Relaxed structures: Fm-3m VH2(111) on P63/mmc MoSe2(0001)

4 cells of VH2(111) on 3 of MoSe2(0001), with [1-10] along [1-100]; the film is strained by −3.1% and −3.1% in the plane and +1.6% along its normal. The learned potential PET-MAD placed the film on the substrate, for up to three pairs of terminations. DFT then relaxed up to 6 Å on each side of the interface, with the rest of the substrate held and the rest of the film rigid, and the same atoms of each slab alone.

The interface (32 H, 12 Mo, 24 Se and 16 V atoms), relaxed in r2SCAN+rVV10:
84
Lattice="0 5.733 0 -4.9649 -2.8665 0 0 0 48" pbc="T T F"
Se -4.96 0.955 6.656
Se -1.65 0.955 6.656
Se -3.305 3.822 6.656
Mo -4.962 -0.956 8.311
Mo -3.307 1.91 8.311
Mo -1.652 4.777 8.311
Se -4.963 0.954 9.96
Se -1.653 0.954 9.96
Se -3.308 3.821 9.96
Se -1.655 -0.956 13.244
Se -3.31 1.911 13.244
Se 0 1.911 13.244
Mo -3.31 -1.911 14.904
Mo -1.655 0.955 14.904
Mo 0 3.822 14.904
Se -1.655 -0.956 16.563
Se -3.31 1.911 16.563
Se 0 1.911 16.563
Se -3.31 -1.911 19.808
Se -1.655 0.955 19.808
Se 0 3.822 19.808
Mo -1.655 -0.956 21.467
Mo -3.31 1.911 21.467
Mo 0 1.911 21.467
Se -3.31 -1.911 23.126
Se -1.655 0.955 23.126
Se 0 3.822 23.126
Se -1.665 -0.957 26.296
Se -3.32 1.91 26.296
Se -0.011 1.909 26.296
Mo -3.321 -1.912 27.951
Mo -1.666 0.953 27.951
Mo -0.01 3.821 27.951
Se -3.319 1.914 29.607
Se -0.015 1.909 29.606
Se -1.663 4.772 29.607
H -1.711 2.855 32.438
H -4.177 -1.45 32.459
H -1.717 0.008 32.459
H -4.209 1.409 32.456
V -3.369 -0.011 33.322
V -0.876 1.427 33.308
V -3.367 2.845 33.306
V -0.893 4.294 33.306
H -2.544 -1.45 33.924
H -0.057 -0.011 33.922
H -2.533 1.422 33.924
H -0.06 2.863 33.924
H -3.367 -0.01 35.093
H -0.883 1.424 35.082
H -3.367 2.855 35.081
H -0.886 4.29 35.081
V -2.54 -1.445 35.762
V -0.057 -0.011 35.76
V -2.538 1.423 35.761
V -0.058 2.857 35.762
H -4.196 -1.444 36.41
H -1.713 -0.011 36.41
H -4.195 1.423 36.41
H -1.713 2.856 36.41
H -2.538 -1.442 37.58
H -0.055 -0.009 37.58
H -2.538 1.424 37.58
H -0.055 2.857 37.58
V -4.194 -1.441 38.221
V -1.711 -0.008 38.221
V -4.194 1.426 38.221
V -1.711 2.859 38.221
H -3.364 -0.008 38.874
H -0.881 1.425 38.874
H -3.364 2.858 38.874
H -0.881 4.291 38.874
H -4.187 -1.452 40.034
H -1.705 -0.019 40.034
H -4.187 1.415 40.034
H -1.705 2.848 40.034
V -3.358 -0.02 40.629
V -0.875 1.414 40.629
V -3.358 2.847 40.629
V -0.875 4.28 40.629
H -2.529 -1.451 41.46
H -0.046 -0.018 41.46
H -2.529 1.415 41.46
H -0.046 2.849 41.46

The strained slab of Fm-3m VH2(111) alone (32 H and 16 V atoms), relaxed in r2SCAN+rVV10:
48
Lattice="0 5.733 0 -4.9649 -2.8665 0 0 0 22.4" pbc="T T F"
H -4.196 -1.445 6.63
H -1.713 -0.012 6.63
H -4.196 1.421 6.63
H -1.713 2.855 6.63
V -3.368 -0.012 7.509
V -0.886 1.421 7.509
V -3.368 2.855 7.509
V -0.886 4.288 7.509
H -2.54 -1.445 8.122
H -0.058 -0.011 8.122
H -2.54 1.422 8.122
H -0.058 2.855 8.122
H -3.367 -0.01 9.283
H -0.885 1.423 9.283
H -3.367 2.857 9.283
H -0.885 4.29 9.283
V -2.54 -1.443 9.962
V -0.058 -0.01 9.961
V -2.54 1.423 9.961
V -0.058 2.857 9.961
H -4.195 -1.443 10.611
H -1.713 -0.01 10.611
H -4.195 1.423 10.611
H -1.713 2.856 10.611
H -2.538 -1.44 11.78
H -0.055 -0.007 11.78
H -2.538 1.426 11.78
H -0.055 2.859 11.78
V -4.194 -1.439 12.42
V -1.711 -0.006 12.42
V -4.194 1.428 12.42
V -1.711 2.861 12.42
H -3.364 -0.006 13.074
H -0.881 1.427 13.074
H -3.364 2.86 13.074
H -0.881 4.293 13.074
H -4.187 -1.45 14.234
H -1.705 -0.017 14.234
H -4.187 1.416 14.234
H -1.705 2.85 14.234
V -3.358 -0.018 14.828
V -0.875 1.415 14.828
V -3.358 2.849 14.828
V -0.875 4.282 14.828
H -2.529 -1.449 15.659
H -0.046 -0.016 15.659
H -2.529 1.417 15.659
H -0.046 2.85 15.659
